Relaxed point defects in GeSiO4 (Cmcm)

Each is one defect in a periodic cell, named by the atoms that it adds and removes. Nearby atoms may have rearranged, and its site needn't be the most stable one. Unless it was free, the lattice is the bulk crystal's, which may come from another functional.

One O vacancy (Ge16O63Si16), relaxed in HSE06:
95
Lattice="-10.5259 0 0 15.7888 7.659 6.0197 -15.7888 7.659 -6.0197" pbc="T T T"
Si -18.423 6.488 -4.487
Si -13.154 6.488 -4.487
O -22.321 7.46 -4.516
O -19.783 7.46 -4.516
O -17.111 7.478 -4.415
O -14.467 7.478 -4.415
O -18.436 5.586 -3.17
O -13.141 5.586 -3.17
O -15.789 9.39 -3.24
O -10.526 9.428 -3.194
Ge -15.789 7.622 -3.014
Ge -10.526 7.665 -3.017
Ge -13.118 11.493 -2.991
Ge -7.934 11.493 -2.991
O -15.789 5.864 -2.811
O -10.526 5.903 -2.833
O -13.156 9.742 -2.827
O -7.895 9.742 -2.827
O -14.435 4.009 -1.491
O -11.862 4.01 -1.516
O -9.19 4.01 -1.516
O -6.617 4.009 -1.491
Si -10.526 5.011 -1.513
Si -5.263 4.988 -1.484
O -11.81 7.869 -1.513
O -9.241 7.869 -1.513
O -6.542 7.865 -1.494
O -3.984 7.865 -1.494
Si -13.164 8.846 -1.503
Si -7.888 8.846 -1.503
O -14.43 11.701 -1.516
O -6.622 11.701 -1.516
O -11.863 11.752 -1.481
O -9.189 11.752 -1.481
Si -5.263 12.668 -1.529
Si -10.526 12.776 -1.456
O -7.944 2.044 -0.207
O -2.582 2.044 -0.207
O -10.526 5.905 -0.195
O -5.263 5.893 -0.172
O -7.902 9.75 -0.191
O -2.624 9.75 -0.191
O -5.263 13.556 -0.203
O -10.526 13.74 -0.186
Ge 0 0.232 0.032
Ge -7.917 3.815 -0.01
Ge -2.609 3.815 -0.01
Ge -10.526 7.667 -0.015
Ge -5.263 7.662 -0.006
Ge -7.898 11.513 0.002
Ge -2.627 11.513 0.002
Ge -5.263 15.31 -0.001
O -5.263 1.759 0.17
O -7.901 5.58 0.163
O -2.625 5.58 0.163
O -5.263 9.429 0.166
O 0 9.428 0.169
O -7.896 13.272 0.199
O -2.63 13.272 0.199
Si 0 2.514 1.392
O -1.319 3.539 1.392
O 1.319 3.539 1.392
Si -5.263 2.647 1.497
O -3.905 3.618 1.498
O 3.905 3.618 1.498
Si -2.631 6.479 1.476
Si 2.631 6.479 1.476
O -6.549 7.463 1.49
O -3.976 7.463 1.49
O -1.283 7.46 1.487
O 1.283 7.46 1.487
Si -5.263 10.329 1.479
Si 0 10.317 1.492
O -6.615 11.304 1.488
O -3.911 11.304 1.488
O -1.343 11.307 1.495
O 1.343 11.307 1.495
O -2.611 5.575 2.793
O 2.611 5.575 2.793
O 0 9.42 2.81
O 5.263 9.448 2.805
Ge 0 7.657 2.99
Ge 5.263 7.688 3.005
Ge -2.629 11.493 3
Ge 2.629 11.493 3
O 0 5.895 3.166
O 5.263 5.928 3.188
O 2.608 9.738 3.155
O 7.918 9.738 3.155
O 1.275 7.858 4.492
O 3.986 7.927 4.471
O 6.54 7.927 4.471
O 9.251 7.858 4.492
Si 2.612 8.842 4.472
Si 7.914 8.842 4.472
